Relaxed structures: Cd(0001) on Mo2C(111) (ζ-Fe2N structure)

The metal film is strained to fit the substrate, and the learned potential PET-MAD placed it. DFT then relaxed the substrate's upper half and the film's two nearest planes, with the rest of the film rigid.

The strained film alone (52 Cd atoms), relaxed in r2SCAN+rVV10:
52
Lattice="-3.1715 6.9775 0 -10.868 -6.9775 0 0 0 29.9414" pbc="T T F"
Cd -10.757 -3.85 15.895
Cd -4.766 -2.777 15.879
Cd -12.82 -1.701 15.915
Cd -9.82 -1.164 15.908
Cd -6.825 -0.631 15.876
Cd -0.838 0.447 15.922
Cd -11.877 0.985 15.923
Cd -5.876 2.053 15.946
Cd -2.88 2.592 15.883
Cd -4.938 4.74 15.899
Cd -7.764 -3.314 15.955
Cd -3.824 -0.083 15.979
Cd -8.88 1.512 15.977
Cd -10.468 -5.461 18.707
Cd -12.526 -3.316 18.712
Cd -9.53 -2.774 18.713
Cd -6.532 -2.237 18.697
Cd -3.538 -1.706 18.701
Cd -11.584 -0.634 18.701
Cd -8.584 -0.096 18.715
Cd -5.595 0.442 18.713
Cd -2.591 0.978 18.714
Cd -10.646 2.053 18.72
Cd -7.648 2.595 18.71
Cd -4.651 3.129 18.714
Cd -3.705 5.808 18.704
Cd -10.805 -3.875 21.394
Cd -7.809 -3.339 21.394
Cd -4.813 -2.802 21.394
Cd -12.861 -1.728 21.394
Cd -9.865 -1.192 21.394
Cd -6.869 -0.655 21.394
Cd -3.873 -0.118 21.394
Cd -0.877 0.418 21.394
Cd -11.921 0.955 21.394
Cd -8.925 1.492 21.394
Cd -5.929 2.029 21.394
Cd -2.933 2.565 21.394
Cd -4.989 4.712 21.394
Cd -10.433 -5.486 24.18
Cd -12.489 -3.339 24.18
Cd -9.493 -2.802 24.18
Cd -6.497 -2.265 24.18
Cd -3.501 -1.728 24.18
Cd -11.549 -0.655 24.18
Cd -8.553 -0.118 24.18
Cd -5.557 0.419 24.18
Cd -2.561 0.955 24.18
Cd -10.609 2.029 24.18
Cd -7.613 2.565 24.18
Cd -4.617 3.102 24.18
Cd -3.677 5.786 24.18

The substrate's slab alone (24 C and 48 Mo atoms), relaxed in r2SCAN+rVV10:
72
Lattice="-3.1715 6.9775 0 -10.868 -6.9775 0 0 0 29.9414" pbc="T T F"
Mo -11.291 0.836 5.5
Mo -4.271 0.836 5.5
C -8.293 -1.649 6.086
Mo -8.486 0.463 6.064
Mo -1.466 0.463 6.064
C -9.851 2.102 6.064
C -2.832 2.102 6.064
C -4.445 5.329 6.086
Mo -13.281 -1.49 6.278
Mo -6.261 -1.49 6.278
Mo -10.319 -1.716 6.609
Mo -3.3 -1.716 6.609
C -10.26 -3.76 6.891
Mo -8.18 -3.595 6.91
C -6.412 3.217 6.891
Mo -4.332 3.382 6.91
C -11.796 -0.235 7.039
C -4.777 -0.235 7.039
Mo -8.456 3.144 7.264
Mo -1.437 3.144 7.264
Mo -10.14 -5.774 7.472
Mo -6.292 1.204 7.472
Mo -10.313 0.91 8.03
Mo -3.293 0.91 8.03
Mo -8.18 -0.946 8.271
Mo -4.332 6.031 8.271
Mo -12.301 -1.238 8.809
Mo -5.282 -1.238 8.809
Mo -10.09 -3.168 9.06
Mo -6.242 3.809 9.06
C -10.583 -6.785 9.286
C -12.168 -3.296 9.286
C -5.149 -3.296 9.286
C -6.734 0.193 9.286
Mo -7.227 -3.429 9.51
Mo -3.379 3.549 9.51
Mo -8.13 1.666 9.888
Mo -1.111 1.666 9.888
C -8.68 -2.022 10.085
C -10.227 1.529 10.08
C -3.207 1.529 10.08
C -4.832 4.955 10.085
Mo -9.148 -5.609 10.323
Mo -5.3 1.369 10.323
Mo -10.092 -0.533 10.543
Mo -3.073 -0.533 10.543
Mo -7.218 -0.853 11.07
Mo -3.37 6.125 11.07
Mo -12.102 -2.685 11.32
Mo -5.082 -2.685 11.32
Mo -9.106 -2.999 11.904
Mo -5.258 3.979 11.904
Mo -10.103 2.051 12.103
Mo -3.083 2.051 12.103
C -10.619 -1.545 12.304
C -3.599 -1.545 12.304
Mo -11.063 -5.168 12.451
C -8.977 -5.007 12.481
Mo -7.214 1.809 12.451
C -5.129 1.971 12.481
Mo -12.096 -0.072 12.749
Mo -5.076 -0.072 12.749
Mo -9.135 -0.298 13.08
Mo -2.115 -0.299 13.08
Mo -6.913 -2.247 13.291
C -7.105 -0.141 13.262
C -8.704 3.109 13.29
C -1.684 3.109 13.29
Mo -3.065 4.731 13.291
C -3.257 6.837 13.262
Mo -11.112 -2.607 13.855
Mo -4.092 -2.607 13.855

The strained film alone (52 Cd atoms), relaxed in r2SCAN+rVV10:
52
Lattice="-3.1715 6.9775 0 -10.868 -6.9775 0 0 0 29.9414" pbc="T T F"
Cd -9.089 -5.686 16.077
Cd -11.145 -3.539 16.077
Cd -8.149 -3.002 16.077
Cd -5.153 -2.465 16.077
Cd -13.2 -1.392 16.077
Cd -10.204 -0.855 16.077
Cd -7.208 -0.319 16.077
Cd -4.213 0.218 16.077
Cd -1.217 0.755 16.077
Cd -9.264 1.828 16.077
Cd -6.268 2.365 16.077
Cd -3.273 2.902 16.077
Cd -5.328 5.049 16.077
Cd -10.837 -5.124 18.856
Cd -7.841 -4.587 18.856
Cd -9.896 -2.44 18.856
Cd -6.901 -1.903 18.856
Cd -3.905 -1.366 18.856
Cd -11.952 -0.293 18.856
Cd -8.957 0.244 18.856
Cd -5.961 0.78 18.856
Cd -2.965 1.317 18.856
Cd -8.016 2.927 18.856
Cd -5.02 3.464 18.856
Cd -2.024 4.001 18.856
Cd -4.08 6.148 18.856
Cd -9.108 -5.689 21.516
Cd -11.164 -3.542 21.516
Cd -8.168 -3.005 21.516
Cd -5.172 -2.468 21.516
Cd -13.22 -1.395 21.516
Cd -10.224 -0.858 21.516
Cd -7.228 -0.321 21.516
Cd -4.232 0.215 21.516
Cd -1.236 0.752 21.516
Cd -9.284 1.826 21.516
Cd -6.288 2.362 21.516
Cd -3.292 2.899 21.516
Cd -5.348 5.046 21.516
Cd -10.792 -5.152 24.301
Cd -7.796 -4.615 24.301
Cd -9.852 -2.468 24.301
Cd -6.856 -1.932 24.301
Cd -3.86 -1.395 24.301
Cd -11.908 -0.321 24.301
Cd -8.912 0.215 24.301
Cd -5.916 0.752 24.301
Cd -2.92 1.289 24.301
Cd -7.972 2.899 24.301
Cd -4.976 3.436 24.301
Cd -1.98 3.973 24.301
Cd -4.036 6.119 24.301
